Relaxed structures from a DFT study of Ti at the Σ9 (111)/(-1-15)[1-10] asymmetric tilt grain boundary in fcc Cu

They can include metastable forms and reference structures, such as a clean host or a free molecule. Learned potentials proposed many of the starting structures, and made any amorphous part.

A periodic cell (Cu215Ti), relaxed in r2SCAN with the first 36 atoms held:
216
Lattice="7.5851 0 0 0 13.1378 0 0 6.1468 25.0538" pbc="T T T"
Cu 1.896 10.55 0.314
Cu 4.425 10.55 0.314
Cu 6.953 10.55 0.314
Cu 0.632 3.901 0.611
Cu 3.16 3.901 0.611
Cu 5.689 3.901 0.611
Cu 0.632 8.397 0.719
Cu 3.16 8.397 0.719
Cu 5.689 8.397 0.719
Cu 0.632 12.744 0.746
Cu 3.16 12.744 0.746
Cu 5.689 12.744 0.746
Cu 1.896 1.789 0.836
Cu 4.425 1.789 0.836
Cu 6.953 1.789 0.836
Cu 1.896 6.117 0.781
Cu 4.425 6.117 0.781
Cu 6.953 6.117 0.781
Cu 0.632 15.671 23.063
Cu 3.16 15.671 23.063
Cu 5.689 15.671 23.063
Cu 1.896 9.427 23.231
Cu 4.425 9.427 23.231
Cu 6.953 9.427 23.231
Cu 0.632 18.055 23.549
Cu 3.16 18.055 23.549
Cu 5.689 18.055 23.549
Cu 0.632 11.553 23.761
Cu 3.16 11.553 23.761
Cu 5.689 11.553 23.761
Cu 0.632 7.413 23.896
Cu 3.16 7.413 23.896
Cu 5.689 7.413 23.896
Cu 1.896 13.727 23.872
Cu 4.425 13.727 23.872
Cu 6.953 13.727 23.872
Cu 0.636 9.894 2.623
Cu 3.164 9.895 2.623
Cu 5.693 9.894 2.624
Cu 1.899 12.023 2.742
Cu 4.428 12.025 2.743
Cu 6.956 12.025 2.744
Cu 0.636 1.073 2.838
Cu 3.164 1.074 2.838
Cu 5.692 1.074 2.838
Cu 1.902 3.284 2.791
Cu 4.431 3.286 2.79
Cu 6.958 3.286 2.789
Cu 0.635 5.436 2.802
Cu 3.165 5.435 2.801
Cu 5.693 5.436 2.803
Cu 1.9 7.66 2.76
Cu 4.429 7.661 2.758
Cu 6.957 7.661 2.758
Cu 1.905 9.143 4.743
Cu 4.433 9.142 4.742
Cu 6.963 9.142 4.743
Cu 0.64 6.928 4.812
Cu 3.17 6.928 4.81
Cu 5.698 6.929 4.81
Cu 0.641 11.308 4.785
Cu 3.168 11.307 4.785
Cu 5.697 11.307 4.786
Cu 0.642 2.548 4.868
Cu 3.171 2.548 4.869
Cu 5.699 2.55 4.867
Cu 1.905 4.727 4.872
Cu 4.434 4.727 4.876
Cu 6.961 4.726 4.877
Cu 1.905 13.489 4.852
Cu 4.434 13.491 4.852
Cu 6.961 13.491 4.852
Cu 0.641 8.403 6.823
Cu 3.171 8.403 6.822
Cu 5.699 8.403 6.821
Cu 1.906 10.579 6.847
Cu 4.433 10.578 6.846
Cu 6.963 10.578 6.846
Cu 1.907 1.816 6.931
Cu 4.437 1.817 6.931
Cu 6.963 1.817 6.931
Cu 1.906 6.201 6.88
Cu 4.435 6.202 6.882
Cu 6.961 6.201 6.884
Cu 0.641 12.77 6.878
Cu 3.172 12.769 6.878
Cu 5.699 12.769 6.877
Cu 0.643 3.987 6.954
Cu 3.169 3.987 6.955
Cu 5.698 3.987 6.958
Cu 0.647 5.468 8.935
Cu 3.174 5.47 8.935
Cu 5.702 5.467 8.936
Cu 1.911 7.69 8.89
Cu 4.441 7.692 8.891
Cu 6.965 7.692 8.892
Cu 0.646 9.843 8.92
Cu 3.175 9.843 8.919
Cu 5.703 9.844 8.918
Cu 1.912 12.049 8.894
Cu 4.442 12.047 8.895
Cu 6.968 12.047 8.895
Cu 0.647 14.239 8.978
Cu 3.176 14.239 8.977
Cu 5.705 14.237 8.981
Cu 1.91 3.232 9.075
Cu 4.437 3.234 9.071
Cu 6.969 3.235 9.071
Cu 0.65 7.005 10.912
Cu 3.182 7.005 10.913
Cu 5.708 6.998 10.913
Cu 0.656 11.325 10.904
Cu 3.178 11.325 10.904
Cu 5.71 11.327 10.909
Cu 1.913 4.729 10.975
Cu 4.441 4.729 10.973
Cu 6.968 4.729 10.973
Cu 1.916 13.514 10.976
Cu 4.442 13.511 10.978
Cu 6.975 13.511 10.98
Cu 1.918 9.209 11.073
Cu 4.45 9.21 11.079
Cu 6.972 9.21 11.079
Cu 5.706 15.717 11.348
Cu 0.649 15.718 11.385
Cu 3.178 15.716 11.384
Cu 0.637 5.541 12.869
Cu 3.177 5.541 12.871
Cu 5.699 5.534 12.88
Cu 1.913 11.876 12.912
Cu 4.438 11.873 12.899
Cu 6.975 11.872 12.901
Cu 1.91 7.689 12.976
Cu 4.446 7.703 12.988
Cu 6.957 7.703 12.988
Cu 1.916 14.39 13.211
Cu 4.46 14.41 13.2
Cu 6.96 14.411 13.202
Cu 0.645 9.812 13.44
Cu 3.174 9.812 13.431
Cu 5.703 9.834 13.482
Cu 1.906 3.619 13.715
Cu 4.432 3.63 13.743
Cu 6.966 3.631 13.744
Cu 0.624 12.837 14.718
Cu 3.206 12.841 14.714
Cu 5.708 12.803 14.721
Cu 1.904 6.049 14.845
Cu 4.433 6.12 14.857
Cu 6.962 6.117 14.857
Cu 1.903 8.427 15.272
Cu 4.424 8.543 15.29
Cu 6.97 8.537 15.29
Cu 0.649 15.179 15.279
Cu 3.175 15.182 15.278
Cu 5.704 15.163 15.278
Ti 1.915 10.875 15.64
Cu 4.464 10.939 15.742
Cu 6.945 10.932 15.741
Cu 0.633 4.349 15.977
Cu 3.177 4.349 15.977
Cu 5.696 4.353 15.963
Cu 4.441 13.448 16.732
Cu 6.969 13.447 16.732
Cu 1.914 13.456 16.725
Cu 0.641 6.873 16.816
Cu 3.17 6.875 16.816
Cu 5.698 6.901 16.813
Cu 0.631 9.265 17.337
Cu 3.177 9.269 17.338
Cu 5.696 9.295 17.34
Cu 1.906 15.848 17.381
Cu 4.436 15.838 17.376
Cu 6.961 15.837 17.377
Cu 0.637 11.653 17.897
Cu 3.178 11.655 17.898
Cu 5.7 11.663 17.909
Cu 1.904 5.129 18.03
Cu 4.435 5.13 18.025
Cu 6.956 5.13 18.025
Cu 0.646 14.166 18.777
Cu 3.172 14.166 18.779
Cu 5.7 14.163 18.774
Cu 1.905 7.62 18.868
Cu 4.44 7.615 18.875
Cu 6.953 7.616 18.875
Cu 1.902 9.993 19.406
Cu 4.431 9.99 19.419
Cu 6.959 9.991 19.418
Cu 0.638 16.587 19.422
Cu 3.17 16.587 19.422
Cu 5.696 16.59 19.422
Cu 1.902 12.39 19.939
Cu 4.435 12.393 19.952
Cu 6.956 12.393 19.951
Cu 0.635 5.85 20.061
Cu 3.164 5.848 20.062
Cu 5.692 5.839 20.073
Cu 4.435 14.949 20.839
Cu 6.96 14.949 20.838
Cu 1.905 14.953 20.844
Cu 0.639 8.379 21.006
Cu 3.164 8.38 21.007
Cu 5.694 8.382 21.015
Cu 0.633 10.764 21.45
Cu 3.156 10.764 21.45
Cu 5.688 10.768 21.454
Cu 1.897 17.286 21.506
Cu 4.424 17.28 21.511
Cu 6.956 17.281 21.509
Cu 0.639 13.165 21.896
Cu 3.166 13.164 21.896
Cu 5.696 13.17 21.906
Cu 1.897 6.534 22.05
Cu 4.424 6.534 22.05
Cu 6.954 6.534 22.049

A periodic cell (Cu215Ti), relaxed in r2SCAN with the first 36 atoms held:
216
Lattice="7.5851 0 0 0 13.1378 0 0 6.1468 25.0538" pbc="T T T"
Cu 1.896 10.55 0.314
Cu 4.425 10.55 0.314
Cu 6.953 10.55 0.314
Cu 0.632 3.901 0.611
Cu 3.16 3.901 0.611
Cu 5.689 3.901 0.611
Cu 0.632 8.397 0.719
Cu 3.16 8.397 0.719
Cu 5.689 8.397 0.719
Cu 0.632 12.744 0.746
Cu 3.16 12.744 0.746
Cu 5.689 12.744 0.746
Cu 1.896 1.789 0.836
Cu 4.425 1.789 0.836
Cu 6.953 1.789 0.836
Cu 1.896 6.117 0.781
Cu 4.425 6.117 0.781
Cu 6.953 6.117 0.781
Cu 0.632 15.671 23.063
Cu 3.16 15.671 23.063
Cu 5.689 15.671 23.063
Cu 1.896 9.427 23.231
Cu 4.425 9.427 23.231
Cu 6.953 9.427 23.231
Cu 0.632 18.055 23.549
Cu 3.16 18.055 23.549
Cu 5.689 18.055 23.549
Cu 0.632 11.553 23.761
Cu 3.16 11.553 23.761
Cu 5.689 11.553 23.761
Cu 0.632 7.413 23.896
Cu 3.16 7.413 23.896
Cu 5.689 7.413 23.896
Cu 1.896 13.727 23.872
Cu 4.425 13.727 23.872
Cu 6.953 13.727 23.872
Cu 0.636 9.889 2.626
Cu 3.166 9.889 2.627
Cu 5.693 9.892 2.625
Cu 1.9 12.017 2.732
Cu 4.429 12.023 2.739
Cu 6.957 12.023 2.739
Cu 0.636 1.076 2.832
Cu 3.165 1.077 2.83
Cu 5.694 1.076 2.832
Cu 1.903 3.289 2.787
Cu 4.431 3.289 2.788
Cu 6.959 3.288 2.789
Cu 0.638 5.437 2.807
Cu 3.165 5.437 2.808
Cu 5.694 5.44 2.796
Cu 1.901 7.66 2.76
Cu 4.429 7.659 2.763
Cu 6.958 7.658 2.762
Cu 4.434 9.136 4.749
Cu 6.963 9.136 4.749
Cu 0.644 6.927 4.82
Cu 3.169 6.926 4.819
Cu 5.699 6.928 4.818
Cu 1.906 9.134 4.751
Cu 0.641 11.3 4.776
Cu 3.17 11.3 4.776
Cu 5.698 11.304 4.78
Cu 1.906 13.484 4.824
Cu 4.434 13.498 4.838
Cu 6.961 13.498 4.838
Cu 0.644 2.555 4.862
Cu 3.171 2.555 4.86
Cu 5.699 2.557 4.866
Cu 1.907 4.728 4.883
Cu 4.441 4.733 4.873
Cu 6.959 4.732 4.874
Cu 0.643 8.399 6.839
Cu 3.17 8.398 6.839
Cu 5.699 8.402 6.836
Cu 1.907 10.565 6.844
Cu 4.436 10.567 6.845
Cu 6.963 10.567 6.844
Cu 0.643 12.755 6.835
Cu 3.176 12.756 6.836
Cu 5.701 12.774 6.848
Cu 1.911 1.806 6.903
Cu 4.438 1.83 6.92
Cu 6.966 1.831 6.92
Cu 1.905 6.204 6.9
Cu 4.434 6.21 6.892
Cu 6.961 6.211 6.892
Cu 0.636 3.995 6.969
Cu 3.177 3.996 6.968
Cu 5.699 4.001 6.967
Cu 5.702 5.494 8.947
Cu 1.91 7.712 8.919
Cu 4.442 7.717 8.915
Cu 6.962 7.717 8.915
Cu 0.647 9.85 8.945
Cu 3.174 9.848 8.945
Cu 5.703 9.847 8.946
Cu 4.452 12.037 8.853
Cu 6.96 12.037 8.853
Cu 1.914 12.05 8.851
Cu 0.62 14.185 8.923
Cu 3.205 14.188 8.924
Cu 0.635 5.506 8.955
Cu 3.182 5.509 8.954
Cu 5.705 14.223 8.953
Cu 4.463 3.226 9.103
Cu 6.944 3.224 9.109
Ti 1.91 3.205 9.195
Cu 5.704 7.063 10.946
Cu 0.653 11.422 10.851
Cu 3.178 11.421 10.852
Cu 5.708 11.419 10.858
Cu 1.912 13.642 10.95
Cu 4.43 4.777 10.978
Cu 6.974 4.779 10.979
Cu 1.909 4.862 11.032
Cu 0.643 7.085 10.954
Cu 3.181 7.086 10.954
Cu 4.437 13.605 10.975
Cu 6.975 13.606 10.974
Cu 1.917 9.309 11.16
Cu 4.448 9.304 11.153
Cu 6.972 9.305 11.154
Cu 0.646 15.816 11.548
Cu 3.183 15.814 11.544
Cu 5.706 15.786 11.484
Cu 1.913 11.883 12.842
Cu 0.624 5.575 12.919
Cu 3.186 5.574 12.92
Cu 5.697 5.559 12.891
Cu 4.439 11.877 12.852
Cu 6.972 11.878 12.851
Cu 1.903 7.747 13.029
Cu 4.436 7.752 13.029
Cu 6.955 7.751 13.029
Cu 1.919 14.361 13.249
Cu 4.455 14.361 13.258
Cu 6.966 14.362 13.258
Cu 0.648 9.882 13.596
Cu 3.174 9.882 13.594
Cu 5.705 9.884 13.592
Cu 1.906 3.628 13.752
Cu 4.441 3.622 13.764
Cu 6.957 3.622 13.764
Cu 0.65 12.728 14.722
Cu 3.176 12.728 14.723
Cu 5.706 12.72 14.731
Cu 1.902 6.113 14.886
Cu 4.441 6.111 14.889
Cu 6.949 6.11 14.889
Cu 1.915 8.509 15.342
Cu 4.444 8.507 15.341
Cu 6.971 8.506 15.341
Cu 0.648 15.13 15.284
Cu 3.175 15.13 15.285
Cu 5.704 15.124 15.3
Cu 1.908 10.896 15.789
Cu 4.434 10.893 15.788
Cu 6.968 10.893 15.788
Cu 0.637 4.332 15.96
Cu 3.167 4.331 15.959
Cu 5.694 4.329 15.974
Cu 1.909 13.427 16.72
Cu 4.435 13.425 16.72
Cu 6.968 13.426 16.72
Cu 0.641 6.882 16.844
Cu 3.171 6.882 16.844
Cu 5.699 6.882 16.852
Cu 0.644 9.278 17.373
Cu 3.171 9.278 17.373
Cu 5.7 9.28 17.369
Cu 1.904 15.825 17.371
Cu 4.43 15.825 17.375
Cu 6.965 15.825 17.375
Cu 0.639 11.654 17.912
Cu 3.167 11.654 17.912
Cu 5.696 11.655 17.911
Cu 1.901 5.114 18.02
Cu 4.427 5.113 18.024
Cu 6.96 5.113 18.025
Cu 0.641 14.156 18.769
Cu 3.169 14.155 18.768
Cu 5.697 14.155 18.766
Cu 1.905 7.617 18.891
Cu 4.433 7.619 18.891
Cu 6.963 7.62 18.891
Cu 1.901 9.992 19.435
Cu 4.431 9.993 19.433
Cu 6.956 9.993 19.433
Cu 0.639 16.581 19.42
Cu 3.164 16.58 19.42
Cu 5.694 16.579 19.418
Cu 4.429 12.391 19.95
Cu 1.9 12.391 19.95
Cu 6.957 12.392 19.95
Cu 0.635 5.838 20.063
Cu 3.163 5.838 20.063
Cu 5.691 5.838 20.061
Cu 1.902 14.945 20.834
Cu 4.431 14.945 20.833
Cu 6.959 14.946 20.833
Cu 0.637 8.381 21.027
Cu 3.165 8.38 21.026
Cu 5.693 8.381 21.027
Cu 0.629 10.769 21.459
Cu 3.159 10.768 21.459
Cu 5.686 10.77 21.459
Cu 1.897 17.276 21.509
Cu 4.426 17.276 21.508
Cu 6.953 17.276 21.508
Cu 0.637 13.168 21.901
Cu 3.166 13.168 21.901
Cu 5.694 13.169 21.901
Cu 1.897 6.528 22.049
Cu 4.426 6.527 22.049
Cu 6.953 6.528 22.048

A periodic cell (Cu215Ti), relaxed in r2SCAN with the first 36 atoms held:
216
Lattice="7.5851 0 0 0 13.1378 0 0 6.1468 25.0538" pbc="T T T"
Cu 1.896 10.55 0.314
Cu 4.425 10.55 0.314
Cu 6.953 10.55 0.314
Cu 0.632 3.901 0.611
Cu 3.16 3.901 0.611
Cu 5.689 3.901 0.611
Cu 0.632 8.397 0.719
Cu 3.16 8.397 0.719
Cu 5.689 8.397 0.719
Cu 0.632 12.744 0.746
Cu 3.16 12.744 0.746
Cu 5.689 12.744 0.746
Cu 1.896 1.789 0.836
Cu 4.425 1.789 0.836
Cu 6.953 1.789 0.836
Cu 1.896 6.117 0.781
Cu 4.425 6.117 0.781
Cu 6.953 6.117 0.781
Cu 0.632 15.671 23.063
Cu 3.16 15.671 23.063
Cu 5.689 15.671 23.063
Cu 1.896 9.427 23.231
Cu 4.425 9.427 23.231
Cu 6.953 9.427 23.231
Cu 0.632 18.055 23.549
Cu 3.16 18.055 23.549
Cu 5.689 18.055 23.549
Cu 0.632 11.553 23.761
Cu 3.16 11.553 23.761
Cu 5.689 11.553 23.761
Cu 0.632 7.413 23.896
Cu 3.16 7.413 23.896
Cu 5.689 7.413 23.896
Cu 1.896 13.727 23.872
Cu 4.425 13.727 23.872
Cu 6.953 13.727 23.872
Cu 0.635 9.902 2.621
Cu 3.163 9.902 2.62
Cu 5.693 9.902 2.62
Cu 1.899 12.033 2.74
Cu 4.427 12.032 2.738
Cu 6.955 12.033 2.74
Cu 0.635 1.086 2.832
Cu 3.163 1.086 2.831
Cu 5.693 1.086 2.831
Cu 1.901 3.298 2.785
Cu 4.429 3.298 2.788
Cu 6.959 3.298 2.785
Cu 0.636 5.448 2.805
Cu 3.165 5.446 2.806
Cu 5.692 5.446 2.805
Cu 1.899 7.669 2.759
Cu 4.428 7.669 2.759
Cu 6.957 7.669 2.759
Cu 1.904 9.155 4.745
Cu 4.432 9.157 4.742
Cu 6.961 9.155 4.744
Cu 0.641 6.945 4.815
Cu 3.167 6.946 4.811
Cu 5.698 6.946 4.812
Cu 0.639 11.321 4.777
Cu 3.168 11.321 4.779
Cu 5.695 11.322 4.78
Cu 1.904 13.51 4.835
Cu 4.432 13.512 4.833
Cu 6.96 13.511 4.835
Cu 0.641 2.571 4.861
Cu 3.168 2.571 4.862
Cu 5.699 2.571 4.861
Cu 1.904 4.745 4.877
Cu 4.433 4.745 4.883
Cu 6.96 4.745 4.877
Cu 0.64 8.422 6.831
Cu 3.172 8.425 6.829
Cu 5.695 8.425 6.83
Cu 1.905 10.596 6.84
Cu 4.433 10.597 6.845
Cu 6.961 10.596 6.84
Cu 0.642 12.793 6.843
Cu 3.172 12.798 6.845
Cu 5.698 12.799 6.846
Cu 1.906 1.843 6.913
Cu 4.436 1.847 6.919
Cu 6.964 1.843 6.915
Cu 1.906 6.227 6.886
Cu 4.434 6.236 6.88
Cu 6.961 6.227 6.886
Cu 0.642 4.015 6.959
Cu 3.169 4.013 6.964
Cu 5.699 4.013 6.964
Cu 1.913 12.09 8.845
Cu 4.44 12.093 8.85
Cu 6.967 12.089 8.845
Cu 0.645 5.512 8.939
Cu 3.185 5.515 8.926
Cu 5.691 5.515 8.926
Cu 1.917 7.726 8.9
Cu 4.438 7.727 8.925
Cu 6.959 7.727 8.903
Cu 0.645 9.865 8.928
Cu 3.173 9.868 8.931
Cu 5.702 9.868 8.931
Cu 0.647 14.264 8.948
Cu 3.176 14.273 8.956
Cu 5.704 14.273 8.957
Cu 1.908 3.25 9.066
Cu 6.972 3.25 9.067
Cu 4.441 3.265 9.097
Cu 0.651 11.413 10.828
Cu 3.182 11.409 10.832
Cu 5.705 11.409 10.833
Cu 1.946 4.772 10.923
Cu 6.929 4.772 10.924
Cu 0.648 7.111 10.926
Cu 4.438 4.786 10.976
Cu 3.168 7.061 10.957
Cu 5.71 7.058 10.958
Cu 1.908 13.591 10.953
Cu 4.441 13.592 10.961
Cu 6.975 13.592 10.954
Cu 1.92 9.311 11.148
Cu 4.446 9.291 11.148
Cu 6.972 9.309 11.15
Cu 3.176 15.768 11.445
Cu 5.704 15.768 11.445
Cu 0.647 15.817 11.514
Cu 1.912 11.845 12.825
Cu 6.971 11.848 12.825
Cu 4.442 11.869 12.824
Ti 0.642 5.507 12.89
Cu 3.185 5.548 12.905
Cu 5.684 5.544 12.908
Cu 1.912 7.78 13.037
Cu 4.43 7.76 13.045
Cu 6.946 7.775 13.038
Cu 1.921 14.314 13.233
Cu 6.972 14.315 13.234
Cu 4.446 14.351 13.238
Cu 0.647 9.892 13.644
Cu 3.184 9.905 13.65
Cu 5.696 9.905 13.649
Cu 1.952 3.542 13.75
Cu 6.919 3.541 13.754
Cu 4.434 3.594 13.755
Cu 0.649 12.684 14.711
Cu 3.178 12.687 14.711
Cu 5.705 12.689 14.711
Cu 1.947 6.133 14.915
Cu 4.435 6.107 14.903
Cu 6.927 6.131 14.917
Cu 0.649 15.089 15.274
Cu 3.187 15.077 15.295
Cu 5.693 15.079 15.295
Cu 1.922 8.506 15.366
Cu 4.448 8.5 15.37
Cu 6.974 8.505 15.365
Cu 1.909 10.883 15.822
Cu 4.437 10.887 15.827
Cu 6.965 10.883 15.822
Cu 0.643 4.316 15.896
Cu 3.172 4.301 15.949
Cu 5.694 4.301 15.95
Cu 1.91 13.399 16.712
Cu 4.438 13.385 16.724
Cu 6.967 13.401 16.711
Cu 0.647 6.872 16.86
Cu 3.189 6.881 16.89
Cu 5.689 6.879 16.891
Cu 0.646 9.266 17.396
Cu 3.174 9.269 17.399
Cu 5.705 9.268 17.397
Cu 1.9 15.809 17.356
Cu 4.435 15.801 17.365
Cu 6.969 15.809 17.357
Cu 0.639 11.646 17.931
Cu 3.164 11.642 17.936
Cu 5.701 11.643 17.936
Cu 1.901 5.09 18.004
Cu 4.432 5.087 18.012
Cu 6.965 5.09 18.003
Cu 0.641 14.144 18.761
Cu 3.168 14.144 18.76
Cu 5.699 14.144 18.761
Cu 1.907 7.609 18.91
Cu 4.436 7.619 18.939
Cu 6.966 7.609 18.911
Cu 4.431 9.99 19.447
Cu 0.638 16.567 19.408
Cu 3.165 16.565 19.41
Cu 5.696 16.566 19.409
Cu 1.899 9.985 19.453
Cu 6.962 9.985 19.454
Cu 1.899 12.39 19.96
Cu 4.429 12.392 19.961
Cu 6.958 12.391 19.96
Cu 0.636 5.819 20.055
Cu 3.164 5.818 20.055
Cu 5.694 5.818 20.055
Cu 1.903 14.939 20.827
Cu 4.431 14.94 20.828
Cu 6.96 14.94 20.827
Cu 0.639 8.376 21.043
Cu 3.163 8.383 21.05
Cu 5.699 8.383 21.049
Cu 0.631 10.771 21.467
Cu 3.162 10.771 21.466
Cu 5.686 10.771 21.466
Cu 1.897 17.267 21.504
Cu 4.426 17.267 21.506
Cu 6.955 17.267 21.505
Cu 0.637 13.17 21.906
Cu 3.165 13.17 21.905
Cu 5.694 13.171 21.905
Cu 1.898 6.517 22.044
Cu 4.426 6.52 22.044
Cu 6.954 6.518 22.045

A slab (Cu215Ti), relaxed in r2SCAN with the first 36 atoms held:
216
Lattice="7.5851 0 0 0 13.1378 0 0 0 36.36" pbc="T T F"
Cu 0.634 2.524 16.839
Cu 3.162 2.524 16.839
Cu 5.69 2.524 16.839
Cu 1.898 9.424 17.022
Cu 4.426 9.424 17.022
Cu 6.955 9.424 17.022
Cu 0.634 4.901 17.358
Cu 3.162 4.901 17.358
Cu 5.69 4.901 17.358
Cu 0.634 11.555 17.568
Cu 3.162 11.555 17.568
Cu 5.69 11.555 17.568
Cu 1.898 0.599 17.704
Cu 4.426 0.599 17.704
Cu 6.955 0.599 17.704
Cu 0.634 7.413 17.713
Cu 3.162 7.413 17.713
Cu 5.69 7.413 17.713
Cu 1.898 3.541 19.184
Cu 4.426 3.541 19.184
Cu 6.955 3.541 19.184
Cu 0.634 10.026 19.457
Cu 3.162 10.026 19.457
Cu 5.69 10.026 19.457
Cu 0.634 1.389 19.61
Cu 3.162 1.389 19.61
Cu 5.69 1.389 19.61
Cu 0.634 5.734 19.612
Cu 3.162 5.734 19.612
Cu 5.69 5.734 19.612
Cu 1.898 12.249 19.642
Cu 4.426 12.249 19.642
Cu 6.955 12.249 19.642
Cu 1.898 7.91 19.709
Cu 4.426 7.91 19.709
Cu 6.955 7.91 19.709
Cu 1.921 11.886 6.36
Cu 6.967 11.889 6.358
Cu 0.649 5.743 6.525
Cu 3.181 5.731 6.527
Cu 5.701 5.732 6.527
Cu 4.446 11.902 6.464
Cu 1.915 7.934 6.793
Cu 4.438 7.947 6.806
Cu 6.964 7.935 6.794
Cu 1.927 1.292 6.969
Cu 4.446 1.254 7.021
Cu 6.966 1.292 6.969
Cu 0.651 10.056 7.547
Cu 1.91 3.797 7.612
Cu 4.44 3.77 7.598
Cu 6.971 3.798 7.612
Cu 3.178 10.07 7.559
Cu 5.711 10.069 7.559
Ti 0.649 12.676 8.315
Cu 3.188 12.694 8.355
Cu 5.699 12.695 8.357
Cu 1.914 6.176 8.538
Cu 4.442 6.169 8.541
Cu 6.969 6.177 8.538
Cu 3.174 2.047 8.987
Cu 5.71 2.047 8.987
Cu 0.649 2.075 8.997
Cu 1.916 8.559 9.145
Cu 6.975 8.558 9.146
Cu 4.445 8.565 9.152
Cu 1.935 10.944 9.706
Cu 6.943 10.941 9.707
Cu 4.438 10.968 9.69
Cu 0.647 4.441 9.779
Cu 3.175 4.418 9.768
Cu 5.706 4.418 9.768
Cu 1.932 0.318 10.43
Cu 4.439 0.306 10.413
Cu 6.95 0.315 10.432
Cu 0.649 6.893 10.574
Cu 3.176 6.886 10.571
Cu 5.707 6.886 10.571
Cu 1.91 2.717 11.106
Cu 4.438 2.711 11.104
Cu 6.966 2.716 11.106
Cu 0.647 9.298 11.187
Cu 3.185 9.284 11.196
Cu 5.693 9.284 11.196
Cu 0.643 11.716 11.741
Cu 1.908 5.146 11.833
Cu 4.436 5.15 11.828
Cu 6.964 5.145 11.831
Cu 3.175 11.706 11.76
Cu 5.695 11.706 11.76
Cu 0.642 1.035 12.505
Cu 3.18 1.037 12.518
Cu 5.69 1.036 12.517
Cu 1.91 7.62 12.656
Cu 4.437 7.61 12.671
Cu 6.965 7.62 12.656
Cu 0.641 3.452 13.183
Cu 3.171 3.45 13.181
Cu 5.697 3.45 13.181
Cu 1.904 10.012 13.233
Cu 4.433 10.01 13.24
Cu 6.962 10.013 13.233
Cu 1.901 12.434 13.774
Cu 4.431 12.434 13.776
Cu 6.961 12.434 13.774
Cu 3.166 5.848 13.874
Cu 5.7 5.849 13.873
Cu 0.639 5.858 13.87
Cu 1.905 1.81 14.591
Cu 4.433 1.816 14.611
Cu 6.96 1.811 14.592
Cu 0.64 8.385 14.81
Cu 3.167 8.384 14.811
Cu 5.698 8.384 14.811
Cu 1.898 4.139 15.294
Cu 4.429 4.143 15.291
Cu 6.96 4.139 15.295
Cu 0.632 10.787 15.257
Cu 3.16 10.785 15.26
Cu 5.689 10.785 15.26
Cu 0.638 0.061 15.727
Cu 3.167 0.057 15.727
Cu 5.695 0.057 15.727
Cu 1.899 6.533 15.862
Cu 4.428 6.533 15.862
Cu 6.957 6.533 15.862
Cu 0.639 2.891 21.51
Cu 3.168 2.891 21.512
Cu 5.696 2.891 21.511
Cu 1.903 0.658 21.645
Cu 4.431 0.657 21.644
Cu 6.96 0.658 21.645
Cu 1.903 5.021 21.62
Cu 4.431 5.021 21.62
Cu 6.96 5.021 21.62
Cu 1.904 9.425 21.642
Cu 4.433 9.425 21.643
Cu 6.962 9.425 21.642
Cu 0.639 7.205 21.716
Cu 3.167 7.205 21.716
Cu 5.696 7.205 21.715
Cu 0.64 11.579 21.662
Cu 3.168 11.578 21.663
Cu 5.696 11.578 21.663
Cu 1.912 2.143 23.637
Cu 4.441 2.143 23.637
Cu 6.969 2.143 23.637
Cu 0.647 4.309 23.671
Cu 3.175 4.309 23.67
Cu 5.703 4.309 23.67
Cu 1.91 6.487 23.738
Cu 4.439 6.488 23.738
Cu 6.967 6.488 23.738
Cu 0.647 8.693 23.722
Cu 3.176 8.692 23.722
Cu 5.704 8.692 23.722
Cu 1.911 10.877 23.722
Cu 4.439 10.877 23.723
Cu 6.968 10.877 23.721
Cu 0.647 13.072 23.698
Cu 3.175 13.072 23.697
Cu 5.704 13.072 23.697
Cu 0.647 1.405 25.727
Cu 3.175 1.405 25.726
Cu 5.704 1.405 25.726
Cu 1.912 3.587 25.738
Cu 4.44 3.587 25.737
Cu 6.968 3.587 25.738
Cu 0.647 5.765 25.781
Cu 3.176 5.765 25.781
Cu 5.704 5.766 25.781
Cu 1.912 7.96 25.785
Cu 4.44 7.96 25.786
Cu 6.968 7.96 25.785
Cu 0.647 10.152 25.783
Cu 3.175 10.152 25.783
Cu 5.704 10.152 25.783
Cu 1.911 12.347 25.767
Cu 4.439 12.347 25.767
Cu 6.967 12.347 25.767
Cu 1.921 0.68 27.8
Cu 4.449 0.68 27.8
Cu 6.978 0.68 27.8
Cu 0.656 2.864 27.798
Cu 3.184 2.864 27.798
Cu 5.713 2.865 27.798
Cu 1.92 5.046 27.828
Cu 4.449 5.046 27.827
Cu 6.977 5.046 27.828
Cu 0.657 7.237 27.84
Cu 3.185 7.237 27.84
Cu 5.714 7.237 27.84
Cu 1.92 9.428 27.84
Cu 4.449 9.429 27.839
Cu 6.977 9.429 27.84
Cu 0.656 11.622 27.826
Cu 3.185 11.622 27.826
Cu 5.713 11.622 27.826
Cu 1.925 2.137 29.845
Cu 4.453 2.137 29.845
Cu 6.982 2.137 29.845
Cu 0.66 4.319 29.863
Cu 3.188 4.319 29.862
Cu 5.717 4.319 29.862
Cu 1.925 6.509 29.879
Cu 4.453 6.509 29.879
Cu 6.981 6.509 29.879
Cu 0.66 8.702 29.881
Cu 3.189 8.702 29.881
Cu 5.717 8.702 29.881
Cu 1.925 10.897 29.871
Cu 4.453 10.897 29.872
Cu 6.981 10.897 29.871
Cu 0.661 13.09 29.85
Cu 3.189 13.09 29.85
Cu 5.718 13.089 29.85
